Relaxed point defects in ScIn3S6 (R3)

Each is one defect in a periodic cell, named by the atoms that it adds and removes. Nearby atoms may have rearranged, and its site needn't be the most stable one. Unless it was free, the lattice is the bulk crystal's, which may come from another functional.

One S vacancy (In15S29Sc5, charge +2), loosely relaxed in r2SCAN:
49
Lattice="0 -7.586 -5.8979 9.8546 -5.6895 0 -3.2849 -9.4826 5.8979" pbc="T T T"
In 6.567 -11.367 -5.243
S 7.899 -13.283 -4.164
S 0.993 -9.271 -4.179
S 4.263 -11.587 -4.143
In 6.597 -15.159 -2.989
In 3.253 -9.531 -3.01
In 0.011 -7.603 -2.288
In 6.613 -7.592 -2.263
In 3.313 -13.271 -2.222
S 5.554 -16.9 -1.202
S 1.874 -15.111 -1.155
S 5.654 -13.445 -1.193
S 2.212 -11.195 -1.224
S 8.847 -11.207 -1.216
S 5.328 -9.55 -1.222
S 2.348 -7.711 -1.24
S 8.913 -7.732 -1.207
S 5.522 -5.537 -1.199
S 1.982 -3.843 -1.183
S -1.248 -9.513 -1.134
Sc 3.291 -17.055 -0.051
Sc 6.626 -11.38 -0.042
Sc 3.284 -5.701 0.034
Sc 0.13 -11.155 0.194
In 3.401 -9.422 0.539
In -0.015 -3.789 0.639
In 6.584 -15.116 0.708
In 0.072 -15.354 0.843
S 4.503 -11.512 1.568
S 4.311 -18.758 1.706
S 1.389 -17.207 1.74
S 4.244 -15.359 1.713
S -2.3 -15.298 1.659
S 0.888 -13.11 1.697
S -1.941 -11.366 1.718
S 7.616 -13.018 1.841
S 7.547 -9.693 1.813
S 4.285 -7.393 1.782
S 1.276 -5.688 1.796
S 1.187 -9.705 1.854
In 0.101 -7.692 2.773
In 6.571 -18.953 2.893
In 3.172 -13.337 2.895
In 6.201 -11.352 3.414
In -0.061 -11.371 3.746
S 5.251 -13.308 4.67
S 2.302 -11.535 4.67
S -1.037 -9.166 4.692
Sc 6.546 -15.149 5.888

One S vacancy (In15S29Sc5, charge -2), relaxed in r2SCAN:
49
Lattice="0 -7.586 -5.8979 9.8546 -5.6895 0 -3.2849 -9.4826 5.8979" pbc="T T T"
Sc 9.831 -13.255 -5.873
In 6.828 -10.709 -4.787
S 0.989 -9.354 -4.199
S 7.896 -13.171 -4.126
S 4.289 -11.611 -4.117
In 6.639 -15.106 -3.027
In 3.25 -9.563 -3.032
In 3.294 -13.281 -2.327
In 0.034 -7.565 -2.33
In 6.448 -7.44 -2.064
S 2.026 -15.229 -1.203
S 5.589 -13.468 -1.174
S -0.933 -13.439 -1.222
S 2.264 -11.226 -1.2
S 5.342 -9.566 -1.244
S -1.266 -9.521 -1.233
S 2.369 -7.74 -1.249
S 1.987 -3.901 -1.235
S 5.525 -16.939 -1.15
S 8.767 -11.29 -1.132
S 8.784 -7.661 -1.126
S 5.503 -5.402 -1.143
Sc 3.236 -17.113 -0.07
Sc 0.003 -11.387 0.003
Sc 6.601 -11.429 0.032
Sc 3.283 -5.632 0.014
In -0.005 -3.832 0.503
In 6.587 -15.218 0.646
In 3.306 -9.493 0.613
In 0.035 -15.244 0.673
S -2.231 -15.419 1.714
S 1.053 -13.13 1.703
S -1.901 -11.384 1.686
S 4.604 -11.436 1.721
S 0.99 -9.651 1.652
S 4.331 -7.424 1.73
S 1.286 -5.754 1.722
S 1.421 -17.186 1.766
S 4.263 -15.483 1.777
S 7.555 -13.13 1.77
S 7.555 -9.666 1.751
In 6.114 -18.931 2.578
In -0.005 -7.642 2.905
In 3.309 -13.288 3.004
In -0.063 -11.453 3.583
In 6.601 -11.394 3.628
S 2.254 -11.412 4.551
S 5.311 -13.261 4.725
S -1.009 -9.348 4.685

One S vacancy (In15S29Sc5, charge -1, atomic moments summing to 0.7 μB), relaxed in r2SCAN:
49
Lattice="0 -7.586 -5.8979 9.8546 -5.6895 0 -3.2849 -9.4826 5.8979" pbc="T T T"
In 6.911 -10.784 -4.795
S 7.903 -13.227 -4.15
S 0.994 -9.346 -4.202
S 4.336 -11.566 -4.143
In 6.613 -15.135 -3.013
In 3.263 -9.545 -3.027
In 3.316 -13.246 -2.334
In 0.028 -7.602 -2.317
In 6.434 -7.437 -2.082
S 5.516 -16.936 -1.156
S 2.006 -15.176 -1.216
S 5.599 -13.458 -1.184
S -0.944 -13.436 -1.222
S 8.781 -11.262 -1.188
S 2.25 -11.211 -1.203
S 5.337 -9.559 -1.246
S -1.275 -9.538 -1.217
S 2.362 -7.74 -1.237
S 8.808 -7.721 -1.225
S 1.976 -3.899 -1.24
S 5.522 -5.401 -1.134
Sc 3.216 -17.021 -0.101
Sc -0.015 -11.405 0.013
Sc 6.59 -11.413 0.019
Sc 9.83 -5.7 -0.002
Sc 3.303 -5.636 0.006
In 0.002 -3.83 0.528
In 6.581 -15.22 0.65
In 3.28 -9.494 0.619
In 0.023 -15.219 0.666
S -2.271 -15.414 1.71
S 1.036 -13.121 1.735
S -1.962 -11.428 1.717
S 4.597 -11.426 1.723
S 0.971 -9.679 1.704
S 7.556 -9.665 1.734
S 4.314 -7.42 1.728
S 1.309 -5.734 1.714
S 1.418 -17.162 1.758
S 4.26 -15.467 1.77
S 7.561 -13.12 1.753
In 6.163 -18.993 2.627
In -0.005 -7.622 2.892
In 3.307 -13.284 3
In -0.041 -11.447 3.631
In 6.591 -11.392 3.617
S 5.313 -13.276 4.727
S 2.295 -11.45 4.663
S -1.014 -9.331 4.697

One Sc vacancy (In15S30Sc4, charge -3), loosely relaxed in r2SCAN:
49
Lattice="0 -7.586 -5.8979 9.8546 -5.6895 0 -3.2849 -9.4826 5.8979" pbc="T T T"
In 6.728 -11.504 -5.287
S 7.884 -13.477 -4.232
S 1.13 -9.254 -4.181
S 4.35 -11.603 -4.145
In 6.576 -15.144 -2.953
In 3.299 -9.523 -3.021
In 9.837 -9.463 -2.908
In 0.006 -7.584 -2.517
In 3.284 -13.277 -2.283
In 6.647 -7.608 -2.235
S 8.946 -7.757 -1.258
S 5.51 -16.871 -1.191
S 2.022 -15.168 -1.159
S -0.999 -13.355 -1.194
S 5.589 -13.406 -1.161
S 8.819 -11.286 -1.172
S 2.245 -11.217 -1.185
S -1.253 -9.505 -1.181
S 5.291 -9.531 -1.211
S 2.312 -7.698 -1.222
S 5.506 -5.55 -1.203
S 2.057 -3.807 -1.132
Sc 3.245 -17.084 0.031
Sc 0 -11.37 0.04
Sc 6.614 -11.374 0.021
Sc 3.271 -5.7 0.026
In 3.278 -9.458 0.588
In -0.01 -3.655 0.639
In -0.16 -15.216 0.659
In 6.593 -15.16 0.664
S 4.253 -18.812 1.705
S 1.302 -17.056 1.749
S 4.259 -15.368 1.72
S -2.443 -15.217 1.728
S -1.948 -11.363 1.747
S 4.576 -11.363 1.695
S 1.01 -9.642 1.718
S 1.28 -5.682 1.747
S 0.97 -13.105 1.765
S 7.561 -13.065 1.752
S 7.546 -9.674 1.76
S 4.268 -7.41 1.756
In 3.283 -13.251 2.926
In 0.005 -7.599 2.97
In 6.493 -11.418 3.683
In -0.025 -11.282 3.704
S 5.223 -13.362 4.605
S -1.058 -9.208 4.649
S 2.284 -11.502 4.703

One Sc vacancy (In15S30Sc4, charge -2, atomic moments summing to 0.7 μB), loosely relaxed in r2SCAN:
49
Lattice="0 -7.586 -5.8979 9.8546 -5.6895 0 -3.2849 -9.4826 5.8979" pbc="T T T"
In 6.715 -11.503 -5.286
S 7.894 -13.47 -4.229
S 1.134 -9.246 -4.17
S 4.349 -11.604 -4.145
In 6.572 -15.153 -2.967
In 3.307 -9.525 -3.013
In 0.014 -7.582 -2.492
In 3.285 -13.279 -2.277
In 6.602 -7.597 -2.255
S 5.512 -16.869 -1.195
S 2.014 -15.18 -1.167
S -1.003 -13.36 -1.197
S 5.602 -13.403 -1.177
S 2.25 -11.215 -1.181
S 8.826 -11.238 -1.164
S -1.254 -9.496 -1.192
S 5.287 -9.527 -1.206
S 8.9 -7.786 -1.245
S 2.312 -7.697 -1.218
S 5.502 -5.539 -1.207
S 2.04 -3.801 -1.137
Sc 3.249 -17.085 0.026
Sc 0.004 -11.373 0.031
Sc 6.593 -11.366 0.027
Sc 3.27 -5.696 0.024
In 3.267 -9.459 0.606
In -0.141 -15.217 0.66
In 6.588 -15.163 0.655
In 0.017 -3.667 0.677
S 4.281 -18.811 1.709
S 1.305 -17.067 1.742
S 4.261 -15.369 1.716
S -2.436 -15.244 1.714
S 7.568 -13.065 1.745
S 4.579 -11.366 1.698
S 7.556 -9.67 1.749
S 0.993 -9.646 1.723
S 0.961 -13.104 1.765
S -1.948 -11.358 1.752
S 4.267 -7.407 1.755
S 1.291 -5.69 1.758
In 3.273 -13.255 2.914
In -3.268 -13.255 2.955
In -0.001 -7.604 2.974
In 6.5 -11.41 3.677
In -0.017 -11.281 3.714
S 5.218 -13.355 4.597
S 2.296 -11.506 4.706
S -1.071 -9.217 4.671

One In vacancy (In14S30Sc5, charge -3), loosely relaxed in r2SCAN:
49
Lattice="0 -7.586 -5.8979 9.8546 -5.6895 0 -3.2849 -9.4826 5.8979" pbc="T T T"
In 6.607 -11.38 -5.279
S 7.874 -13.339 -4.201
S 4.281 -11.557 -4.161
S 1.023 -9.331 -4.159
S 1.012 -5.928 -4.102
In 6.584 -15.173 -2.965
In 3.358 -9.423 -3.028
In 3.288 -13.277 -2.306
In 6.556 -7.613 -2.294
In 0.006 -7.543 -2.344
S 5.467 -16.841 -1.209
S 2.061 -15.106 -1.173
S -1.057 -13.376 -1.213
S 5.619 -13.377 -1.218
S 2.243 -11.185 -1.221
S 8.774 -11.209 -1.184
S 5.3 -9.555 -1.162
S -1.263 -9.511 -1.208
S 2.323 -7.729 -1.187
S 8.908 -7.723 -1.234
S 5.539 -5.496 -1.169
S 1.993 -3.856 -1.198
Sc -3.141 -17.018 0.024
Sc 0.018 -11.495 0.039
Sc 3.26 -5.69 0.008
Sc 3.148 -16.977 0.074
Sc 6.579 -11.401 0.065
In 6.597 -15.16 0.626
In 3.24 -9.475 0.637
In 0.004 -3.795 0.598
S 4.312 -18.782 1.721
S -2.014 -11.434 1.663
S 0.944 -9.583 1.714
S 7.539 -9.637 1.713
S 4.316 -7.389 1.703
S 1.285 -5.726 1.728
S 1.345 -17.022 1.843
S 4.297 -15.315 1.75
S 0.961 -13.077 1.795
S 7.582 -13.093 1.773
S 4.581 -11.375 1.755
In -3.266 -13.358 2.849
In 3.206 -13.256 2.888
In -0.001 -7.586 3.174
In 0.036 -11.415 3.524
In 6.55 -11.333 3.66
S 5.295 -13.324 4.694
S 2.329 -11.477 4.733
S -1.002 -9.446 4.66

One In vacancy (In14S30Sc5, charge -2, atomic moments summing to 0.7 μB), loosely relaxed in r2SCAN:
49
Lattice="0 -7.586 -5.8979 9.8546 -5.6895 0 -3.2849 -9.4826 5.8979" pbc="T T T"
In 6.598 -11.381 -5.269
S 7.874 -13.336 -4.198
S 4.27 -11.556 -4.166
S 1.022 -9.332 -4.157
S 1.009 -5.913 -4.119
In 6.577 -15.173 -2.973
In 3.348 -9.428 -3.024
In 3.293 -13.273 -2.302
In 6.562 -7.613 -2.279
In 0.003 -7.539 -2.342
S 5.477 -16.842 -1.204
S 2.052 -15.096 -1.167
S -1.062 -13.372 -1.22
S 5.624 -13.382 -1.22
S 2.233 -11.189 -1.212
S 8.777 -11.201 -1.19
S 5.292 -9.558 -1.172
S -1.265 -9.509 -1.21
S 2.312 -7.73 -1.194
S 8.913 -7.718 -1.234
S 5.538 -5.497 -1.172
S 1.991 -3.863 -1.206
Sc -3.16 -17.02 0.036
Sc -0.013 -11.472 0.005
Sc 3.265 -5.695 0.009
Sc 3.173 -16.977 0.052
Sc 6.581 -11.406 0.058
In 6.592 -15.154 0.634
In 3.258 -9.486 0.631
In -0.006 -3.8 0.603
S 4.297 -18.777 1.718
S -2.003 -11.421 1.683
S 0.955 -9.622 1.713
S 7.529 -9.637 1.707
S 4.309 -7.396 1.707
S 1.286 -5.734 1.725
S 1.358 -17.029 1.835
S 4.297 -15.325 1.751
S 0.999 -13.05 1.792
S 7.595 -13.096 1.771
S 4.586 -11.387 1.751
In 6.575 -19.036 2.844
In 3.257 -13.273 2.915
In 0.005 -7.579 3.16
In 0.012 -11.421 3.568
In 6.545 -11.339 3.643
S 5.298 -13.316 4.707
S 2.319 -11.484 4.729
S -1.001 -9.421 4.674

One interstitial S atom (In15S31Sc5, charge -2), loosely relaxed in r2SCAN:
51
Lattice="0 -7.586 -5.8979 9.8546 -5.6895 0 -3.2849 -9.4826 5.8979" pbc="T T T"
In 6.524 -11.351 -5.41
S 1.036 -8.963 -4.389
S 7.811 -13.27 -4.269
S 4.263 -11.563 -4.235
In 3.259 -9.494 -3.071
In 6.632 -15.161 -3.015
S 1.482 -11.298 -2.369
In -0.022 -7.563 -2.348
In 6.521 -7.536 -2.339
In 3.249 -13.186 -2.189
S 1.967 -15.218 -1.253
S 5.664 -13.373 -1.264
S 8.787 -11.216 -1.322
S 5.25 -9.561 -1.254
S 2.348 -7.851 -1.29
S 8.798 -7.668 -1.304
S 5.463 -5.489 -1.3
S 5.581 -16.832 -1.176
S -0.911 -13.464 -1.249
S -1.234 -9.525 -1.215
S 1.908 -3.798 -1.061
Sc 3.298 -17.03 -0.059
Sc 0.247 -11.469 -0.051
Sc 3.31 -5.758 -0.053
Sc 6.689 -11.337 -0.017
S 2.737 -11.942 0.131
In -0.131 -15.257 0.611
In 6.594 -15.146 0.614
In 3.373 -9.47 0.688
In 0.309 -3.756 1.118
S 1.235 -6.088 1.332
S 1.296 -17.111 1.625
S 4.237 -18.741 1.662
S -2.442 -15.267 1.657
S 4.218 -15.262 1.654
S 7.586 -13.088 1.709
S -1.961 -11.402 1.663
S 1.001 -9.705 1.728
S 7.74 -9.592 1.667
S 4.306 -7.363 1.763
S 4.958 -11.144 1.933
S 0.657 -13.27 1.954
In 3.209 -13.039 2.5
In -0.005 -7.667 2.843
In 6.526 -18.9 2.948
In -0.099 -11.404 3.647
In 6.668 -11.347 3.724
S 5.197 -13.262 4.584
S 2.303 -11.483 4.552
S -1.117 -9.288 4.618
Sc 6.397 -15.102 5.747

One interstitial Sc atom (In15S30Sc6, charge +3), relaxed in r2SCAN:
51
Lattice="0 -7.586 -5.8979 9.8546 -5.6895 0 -3.2849 -9.4826 5.8979" pbc="T T T"
Sc 0.007 -7.581 -5.874
Sc 3.289 -9.489 -5.676
In 6.657 -11.461 -5.206
S 4.287 -11.404 -4.198
S 1.152 -9.362 -4.175
S 7.949 -13.358 -4.141
In 6.571 -15.181 -2.977
In 3.33 -9.46 -2.563
In 3.241 -13.361 -2.163
In 6.674 -7.585 -2.171
In -0.014 -7.526 -2.207
S -0.988 -13.498 -1.26
S -1.283 -9.509 -1.255
S 5.476 -16.874 -1.211
S 1.91 -15.298 -1.229
S 5.602 -13.39 -1.217
S 8.819 -11.14 -1.194
S 8.997 -7.75 -1.201
S 5.541 -5.501 -1.202
S 2.161 -3.74 -1.218
S 2.321 -11.252 -1.11
S 2.263 -7.694 -1.094
S 5.337 -9.431 -1.023
Sc -0.025 -11.403 -0.188
Sc 3.267 -17.085 0.004
Sc 3.304 -5.666 0.018
Sc 6.58 -11.419 0.064
In 6.511 -15.169 0.606
In -0.035 -15.137 0.623
In -0.073 -3.815 0.679
In 3.326 -9.442 0.86
S -2.039 -11.497 1.544
S 1.1 -13.086 1.583
S 0.896 -9.575 1.564
S 1.171 -17.16 1.706
S 1.354 -5.629 1.745
S 4.197 -18.782 1.761
S -2.292 -15.361 1.77
S 4.223 -15.417 1.763
S 7.521 -13.146 1.786
S 4.583 -11.416 1.804
S 7.522 -9.687 1.778
S 4.281 -7.3 1.812
In 6.497 -18.967 2.848
In 0.004 -7.519 2.81
In 3.296 -13.342 2.913
In -0.02 -11.383 3.104
In 6.523 -11.371 3.665
S 5.246 -13.312 4.732
S 2.152 -11.446 4.658
S -1.048 -9.486 4.687

One interstitial Sc atom (In15S30Sc6, charge +2, atomic moments summing to 0.7 μB), loosely relaxed in r2SCAN:
51
Lattice="0 -7.586 -5.8979 9.8546 -5.6895 0 -3.2849 -9.4826 5.8979" pbc="T T T"
Sc 0.015 -7.595 -5.865
Sc 3.308 -9.484 -5.72
In 6.669 -11.44 -5.242
S 4.306 -11.431 -4.209
S 1.127 -9.362 -4.194
S 7.934 -13.35 -4.148
S 0.967 -5.854 -4.114
In 6.569 -15.183 -2.975
In 3.319 -9.467 -2.631
In 3.243 -13.358 -2.177
In 6.638 -7.58 -2.209
In -0.008 -7.528 -2.226
S -0.986 -13.465 -1.261
S -1.278 -9.508 -1.252
S 5.486 -16.868 -1.199
S 1.927 -15.293 -1.241
S 5.6 -13.386 -1.227
S 8.786 -11.167 -1.191
S 8.948 -7.741 -1.205
S 5.524 -5.511 -1.224
S 2.07 -3.788 -1.171
S 2.309 -11.243 -1.127
S 5.32 -9.448 -1.055
S 2.274 -7.694 -1.117
Sc -0.024 -11.395 -0.154
Sc 3.249 -17.087 0.031
Sc 3.295 -5.662 0.04
Sc 6.568 -11.416 0.06
In 6.533 -15.168 0.611
In -0.06 -15.128 0.62
In -0.063 -3.838 0.66
In 3.32 -9.447 0.816
S 1.1 -13.093 1.586
S -2.022 -11.478 1.589
S 0.91 -9.592 1.588
S 1.194 -17.117 1.719
S 4.245 -15.397 1.744
S 4.213 -18.779 1.778
S 7.534 -13.137 1.78
S 4.584 -11.408 1.804
S 7.523 -9.687 1.77
S 4.286 -7.322 1.799
S 1.347 -5.657 1.771
In 0.004 -7.543 2.836
In 6.497 -18.949 2.885
In 3.303 -13.342 2.914
In 0.006 -11.413 3.167
In 6.522 -11.361 3.668
S 5.275 -13.33 4.712
S 2.248 -11.481 4.695
S -1.042 -9.408 4.731

One interstitial In atom (In16S30Sc5, charge +3), loosely relaxed in r2SCAN:
51
Lattice="0 -7.586 -5.8979 9.8546 -5.6895 0 -3.2849 -9.4826 5.8979" pbc="T T T"
Sc 9.836 -13.251 -5.872
In 6.522 -11.404 -5.804
S 7.689 -13.229 -4.186
S 4.364 -11.48 -4.173
S 0.951 -9.237 -4.1
S 0.918 -5.904 -4.071
In 3.243 -9.451 -2.962
In 6.505 -15.194 -2.929
In 0.028 -3.798 -2.928
In 6.551 -11.379 -2.713
In 6.596 -7.547 -2.283
In 3.157 -13.314 -2.24
In 0.06 -7.628 -2.183
S 5.374 -5.516 -1.385
S 1.942 -15.235 -1.165
S -0.997 -13.45 -1.153
S 5.528 -13.275 -1.202
S 8.694 -11.285 -1.177
S 2.24 -11.174 -1.212
S 5.396 -9.567 -1.213
S -1.363 -9.482 -1.178
S 8.86 -7.749 -1.159
S 5.499 -16.856 -1.11
S 2.367 -7.761 -1.132
S 1.954 -3.842 -1.087
Sc 3.201 -17.1 -0.004
Sc -0.036 -11.382 -0.028
Sc 3.282 -5.71 0.06
Sc 6.549 -11.376 0.37
In -0.053 -15.22 0.711
In 6.62 -15.225 0.739
In 3.127 -9.474 0.755
In 0.006 -3.731 0.752
S 4.286 -18.928 1.733
S 4.259 -15.393 1.684
S 0.905 -13.086 1.726
S 0.842 -9.662 1.741
S 1.274 -5.72 1.734
S 1.316 -17.127 1.758
S -1.978 -11.455 1.763
S 4.53 -11.292 1.829
S 4.254 -7.392 1.788
S 7.51 -13.131 1.852
S 7.58 -9.648 1.859
In 3.222 -13.296 2.644
In -0.04 -7.592 2.976
In -0.087 -11.393 3.658
In 6.547 -11.338 3.793
S 5.287 -13.414 4.536
S 2.31 -11.455 4.531
S -1.072 -9.317 4.764

One interstitial In atom (In16S30Sc5, charge +1), loosely relaxed in r2SCAN:
51
Lattice="0 -7.586 -5.8979 9.8546 -5.6895 0 -3.2849 -9.4826 5.8979" pbc="T T T"
Sc 9.814 -13.262 -5.864
In 6.527 -11.364 -5.754
S 7.729 -13.265 -4.189
S 4.312 -11.467 -4.19
S 0.96 -9.246 -4.104
S 0.92 -5.873 -4.116
In 6.514 -15.225 -2.904
In 3.243 -9.458 -2.91
In 0.017 -3.798 -2.891
In 6.531 -11.41 -2.693
In 3.172 -13.343 -2.197
In 0.034 -7.6 -2.21
In 6.543 -7.558 -2.248
S 5.38 -5.487 -1.339
S 1.92 -15.274 -1.153
S -1.003 -13.443 -1.177
S 2.231 -11.211 -1.18
S -1.32 -9.504 -1.179
S 8.851 -7.732 -1.166
S 5.516 -16.942 -1.126
S 8.93 -11.209 -1.054
S 2.315 -7.71 -1.145
S 2.002 -3.793 -1.103
S 5.469 -13.514 -1.043
S 5.225 -9.404 -1.049
Sc 3.241 -17.102 0.015
Sc -0.033 -11.395 -0.015
Sc 6.538 -11.377 0.069
Sc 3.258 -5.683 0.072
In -0.056 -15.225 0.679
In 6.585 -15.223 0.724
In 3.186 -9.435 0.741
In -0.002 -3.75 0.759
S 4.281 -18.891 1.725
S 1.286 -17.143 1.737
S 0.925 -13.099 1.724
S 0.881 -9.658 1.73
S 4.242 -15.44 1.755
S 7.534 -13.098 1.772
S -1.984 -11.449 1.758
S 4.564 -11.335 1.757
S 7.532 -9.647 1.786
S 4.238 -7.347 1.832
S 1.296 -5.698 1.8
In 3.255 -13.286 2.659
In -0.062 -7.589 2.937
In -0.059 -11.377 3.644
In 6.56 -11.369 3.641
S 5.289 -13.404 4.545
S 2.333 -11.436 4.52
S -1.105 -9.318 4.725

One interstitial In atom (In16S30Sc5, charge +2, atomic moments summing to 0.7 μB), loosely relaxed in r2SCAN:
51
Lattice="0 -7.586 -5.8979 9.8546 -5.6895 0 -3.2849 -9.4826 5.8979" pbc="T T T"
Sc 9.817 -13.25 -5.854
In 6.526 -11.397 -5.789
S 7.694 -13.224 -4.177
S 4.343 -11.47 -4.187
S 0.942 -9.239 -4.099
S 0.921 -5.885 -4.09
In 6.508 -15.196 -2.916
In 3.23 -9.464 -2.948
In 0.03 -3.791 -2.919
In 6.539 -11.382 -2.693
In 3.156 -13.321 -2.252
In 6.582 -7.569 -2.278
In 0.054 -7.613 -2.187
S 5.386 -5.52 -1.373
S 1.935 -15.244 -1.157
S -0.998 -13.443 -1.166
S 5.503 -13.331 -1.157
S 2.228 -11.2 -1.197
S 5.351 -9.551 -1.167
S -1.338 -9.495 -1.175
S 8.863 -7.737 -1.162
S 5.497 -16.88 -1.117
S 8.758 -11.257 -1.139
S 2.357 -7.739 -1.144
S 1.972 -3.831 -1.098
Sc 3.208 -17.101 0.014
Sc -0.032 -11.387 -0.012
Sc 3.285 -5.701 0.069
Sc 6.544 -11.385 0.312
In -0.053 -15.22 0.699
In 6.613 -15.22 0.715
In 3.151 -9.466 0.73
In -0.002 -3.732 0.731
S 4.287 -18.922 1.734
S 4.265 -15.415 1.707
S 0.916 -13.092 1.732
S 0.862 -9.664 1.745
S 1.269 -5.708 1.746
S 1.299 -17.136 1.753
S 7.524 -13.128 1.83
S -1.978 -11.449 1.759
S 4.539 -11.303 1.825
S 7.564 -9.635 1.829
S 4.252 -7.378 1.791
In 3.238 -13.304 2.651
In -0.042 -7.594 2.967
In -0.078 -11.387 3.658
In 6.554 -11.339 3.745
S 5.291 -13.404 4.533
S 2.316 -11.447 4.534
S -1.092 -9.32 4.752

S in place of one Sc atom (In15S31Sc4, charge +1), loosely relaxed in r2SCAN:
50
Lattice="0 -7.586 -5.8979 9.8546 -5.6895 0 -3.2849 -9.4826 5.8979" pbc="T T T"
In 6.499 -11.492 -5.123
S 7.877 -13.348 -4.172
S 4.19 -11.57 -4.156
S 1.058 -9.25 -4.106
In 6.517 -15.121 -3.002
In 3.245 -9.482 -2.937
In 9.705 -9.361 -2.911
In 3.269 -13.248 -2.26
In -0.055 -7.667 -2.326
In 6.578 -7.621 -2.196
S 1.997 -15.278 -1.277
S -0.886 -13.395 -1.268
S 1.977 -3.866 -1.268
S 5.509 -16.886 -1.206
S 5.56 -13.418 -1.17
S 8.844 -11.233 -1.245
S -1.339 -9.542 -1.185
S 5.244 -9.548 -1.182
S 2.255 -7.721 -1.175
S 8.889 -7.678 -1.217
S 5.567 -5.483 -1.214
S 2.243 -11.209 -1.102
S -3 -16.493 -0.066
Sc 3.292 -17.116 0.015
Sc -0.045 -11.363 -0.021
Sc 6.608 -11.398 -0.032
Sc 3.269 -5.712 -0.017
In 0.169 -15.187 0.561
In 6.56 -15.186 0.643
In -0.028 -3.611 0.624
In 3.286 -9.539 0.701
S -2.243 -15.329 1.575
S 4.228 -18.836 1.716
S 1.326 -17.108 1.745
S 0.951 -13.09 1.707
S 7.565 -13.084 1.743
S -1.997 -11.432 1.726
S 7.506 -9.609 1.676
S 4.219 -7.408 1.743
S 1.315 -5.578 1.713
S 4.272 -15.377 1.76
S 4.631 -11.466 1.817
S 0.925 -9.684 1.825
In 0.04 -7.458 2.732
In 3.181 -13.323 2.795
In -0.011 -11.463 3.6
In 6.689 -11.254 3.566
S 2.359 -11.613 4.708
S -1.156 -9.189 4.725
S 5.603 -13.315 4.821

S in place of one Sc atom (In15S31Sc4, charge -1), loosely relaxed in r2SCAN:
50
Lattice="0 -7.586 -5.8979 9.8546 -5.6895 0 -3.2849 -9.4826 5.8979" pbc="T T T"
In 6.574 -11.406 -5.208
S 4.234 -11.579 -4.156
S 1 -9.264 -4.197
S 7.625 -13.089 -3.709
In 3.181 -9.534 -3
In 6.562 -15.166 -2.907
In 0.003 -7.529 -2.44
In 3.322 -13.28 -2.254
In 6.411 -7.597 -2.331
S 8.773 -7.59 -1.303
S 5.589 -16.938 -1.169
S -0.916 -13.393 -1.208
S 2.263 -11.228 -1.161
S 5.252 -9.581 -1.221
S -1.233 -9.474 -1.164
S 2.296 -7.7 -1.237
S 5.504 -5.513 -1.196
S 2.034 -3.765 -1.153
S 2.091 -15.184 -1.142
S 8.893 -11.024 -1.118
S 5.533 -13.445 -1.017
Sc 3.328 -17.071 0.011
Sc -0.003 -11.358 0.009
Sc 6.617 -11.384 0.003
Sc 3.262 -5.704 -0.002
In -0.109 -15.252 0.624
In 3.351 -9.492 0.627
In 6.61 -15.154 0.683
In 0.07 -3.795 0.764
S 1.281 -17.147 1.687
S 4.266 -15.368 1.749
S -2.415 -15.301 1.671
S 7.665 -13.059 1.723
S 1.089 -9.707 1.71
S 7.545 -9.607 1.729
S 4.309 -7.41 1.739
S 4.31 -18.762 1.757
S 0.92 -13.128 1.758
S 4.65 -11.418 1.796
S -1.926 -11.33 1.771
S 1.35 -5.745 1.779
In 3.201 -13.311 2.797
In -3.174 -13.269 2.865
In 0.114 -7.663 2.937
In 6.678 -11.407 3.578
In 0.097 -11.342 3.697
S -0.878 -9.248 4.606
S 5.247 -13.477 4.654
S 2.443 -11.568 4.69
S 6.005 -15.278 5.443

S in place of one Sc atom (In15S31Sc4, charge -3), loosely relaxed in r2SCAN:
50
Lattice="0 -7.586 -5.8979 9.8546 -5.6895 0 -3.2849 -9.4826 5.8979" pbc="T T T"
In 6.686 -11.5 -5.247
S 7.825 -13.479 -4.19
S 4.295 -11.557 -4.151
S 1.058 -9.302 -4.066
In 9.657 -9.528 -2.955
In 6.514 -15.17 -2.939
In 3.25 -9.493 -2.94
In -0.068 -7.613 -2.448
In 3.41 -13.152 -2.275
In 6.541 -7.639 -2.216
S 8.861 -7.823 -1.272
S 5.381 -16.834 -1.193
S -1.043 -13.29 -1.226
S -1.329 -9.498 -1.152
S 2.233 -7.715 -1.151
S 5.487 -5.538 -1.167
S 1.948 -4.049 -1.225
S -0.057 -16.459 -1.052
S 2.246 -14.907 -1.064
S 5.65 -13.378 -1.125
S 8.744 -11.304 -1.143
S 2.224 -11.182 -1.133
S 5.241 -9.562 -1.148
Sc 3.005 -16.998 -0.024
Sc -0.062 -11.33 -0.004
Sc 3.258 -5.732 0.039
Sc 6.575 -11.383 0.108
In -0.048 -3.638 0.618
In 6.53 -15.219 0.701
In 3.17 -9.479 0.673
In -0.288 -15.012 0.945
S -2.088 -11.57 1.555
S 4.131 -18.78 1.681
S -2.589 -15.29 1.681
S 1.018 -13.057 1.727
S 4.238 -7.415 1.748
S 4.226 -15.406 1.786
S 4.536 -11.367 1.766
S 7.524 -9.671 1.786
S 0.873 -9.619 1.754
S 1.302 -5.569 1.769
S 1.242 -16.984 1.904
S 7.503 -13.127 1.859
In 0.013 -7.369 2.859
In 3.349 -13.293 3.006
In -0.117 -11.601 3.56
In 6.434 -11.357 3.772
S -1.727 -10.007 4.585
S 5.231 -13.341 4.697
S 2.184 -11.553 4.697
